Relaxed surfaces of Y2Sc2SiSnO (C2/m)

Miller indices refer to the conventional cell with roughly a = 16.5 Å, b = 4.2 Å, c = 8.6 Å, beta = 105.0°. A slab's termination, or an adsorbate's site, needn't be the most stable one. Unless it was free, the lattice is the bulk crystal's, which may come from another functional.

A (100) slab (2 O, 4 Sc, 2 Si, 2 Sn and 4 Y atoms, net moment 1.9 μB), relaxed in RPBE:
14
Lattice="4.3109 0 0 0 8.6959 0 0 0 20.945" pbc="T T F"
Y 0 0.212 7.941
Y 0 4.136 7.941
Sn 2.155 6.522 8.09
Si 2.155 2.174 8.548
Sc 0 6.522 10.395
O 0 0 10.473
Sc 2.155 0 10.473
Sc 0 2.174 10.55
O 0 4.348 10.473
Sc 2.155 4.348 10.473
Si 2.155 6.522 12.397
Sn 2.155 2.174 12.855
Y 0 4.56 13.004
Y 0 8.484 13.004

A (100) slab with N added as an adsorbate (1 N, 4 O, 8 Sc, 4 Si, 4 Sn and 8 Y atoms, net moment 1.2 μB), relaxed in RPBE with the first 20 atoms held:
29
Lattice="8.6217 0 0 0 8.6959 0 0 0 20.945" pbc="T T F"
Y 0 0.212 6.691
Y 4.311 0.212 6.691
Y 0 4.136 6.691
Y 4.311 4.136 6.691
Sn 2.155 6.522 6.84
Sn 6.466 6.522 6.84
Si 2.155 2.174 7.298
Si 6.466 2.174 7.298
Sc 0 6.522 9.145
Sc 4.311 6.522 9.145
O 0 0 9.223
Sc 2.155 0 9.223
O 4.311 0 9.223
Sc 6.466 0 9.223
O 0 4.348 9.223
Sc 2.155 4.348 9.223
O 4.311 4.348 9.223
Sc 6.466 4.348 9.223
Sc 0 2.174 9.3
Sc 4.311 2.174 9.3
Si 2.17 6.523 11.024
Si 6.458 6.522 11.136
Sn 2.154 2.174 11.603
Sn 6.498 2.175 11.603
Y 4.34 4.523 11.77
Y 4.34 8.522 11.77
Y 0.167 4.758 11.98
Y 0.165 8.29 11.978
N 1.309 6.525 12.652
